Relaxed structures: P63/mmc Mg(0001) on P63/mmc Re(0001)

3 cells of Mg(0001) on 4 of Re(0001), with [01-10] along [11-20]; the film is strained by +1.1% and +1.1% in the plane and −0.4% along its normal. The learned potential PET-MAD placed the film on the substrate, for up to three pairs of terminations. DFT then relaxed up to 6 Å on each side of the interface, with the rest of the substrate held and the rest of the film rigid, and the same atoms of each slab alone.

The interface (Mg15Re24), relaxed in r2SCAN+rVV10:
39
Lattice="5.502 0 0 -2.751 4.7649 0 0 0 38.4" pbc="T T F"
Re 0 1.589 7.326
Re 2.751 1.589 7.326
Re -1.376 3.972 7.326
Re 1.375 3.972 7.326
Re 1.376 0.795 9.444
Re 4.127 0.795 9.444
Re 0 3.177 9.444
Re 2.751 3.177 9.444
Re 0 1.588 11.706
Re 2.751 1.588 11.706
Re -1.376 3.971 11.706
Re 1.375 3.971 11.706
Re 1.375 0.796 13.847
Re 4.127 0.795 13.857
Re -0.004 3.177 13.858
Re 2.751 3.175 13.858
Re 0.002 1.604 16.181
Re 2.744 1.576 16.178
Re -1.403 3.987 16.176
Re 1.364 3.974 16.167
Re 4.212 0.788 18.268
Re 2.701 3.104 18.266
Re -0.062 3.257 18.26
Re 1.371 0.804 18.352
Mg 3.098 0.815 20.753
Mg 0.511 2.325 20.752
Mg -2.263 4.092 20.751
Mg -1.379 2.421 23.313
Mg 1.374 4.008 23.321
Mg 1.373 0.832 23.37
Mg 3.203 0.826 25.892
Mg 0.452 2.414 25.892
Mg -2.299 4.002 25.892
Mg 1.369 0.823 28.476
Mg -1.382 2.411 28.476
Mg 1.369 3.999 28.476
Mg 3.203 0.826 31.078
Mg 0.452 2.414 31.078
Mg -2.299 4.002 31.078

The strained slab of P63/mmc Mg(0001) alone (Mg15), relaxed in r2SCAN+rVV10:
15
Lattice="5.502 0 0 -2.751 4.7649 0 0 0 24" pbc="T T F"
Mg 3.202 0.819 6.817
Mg 0.451 2.407 6.818
Mg -2.299 3.996 6.817
Mg 1.364 0.816 9.418
Mg -1.387 2.405 9.417
Mg 1.364 3.992 9.419
Mg 3.202 0.819 11.997
Mg 0.451 2.407 11.997
Mg -2.3 3.995 11.997
Mg 1.368 0.816 14.58
Mg -1.383 2.404 14.58
Mg 1.368 3.992 14.58
Mg 3.202 0.819 17.183
Mg 0.451 2.407 17.183
Mg -2.3 3.995 17.183
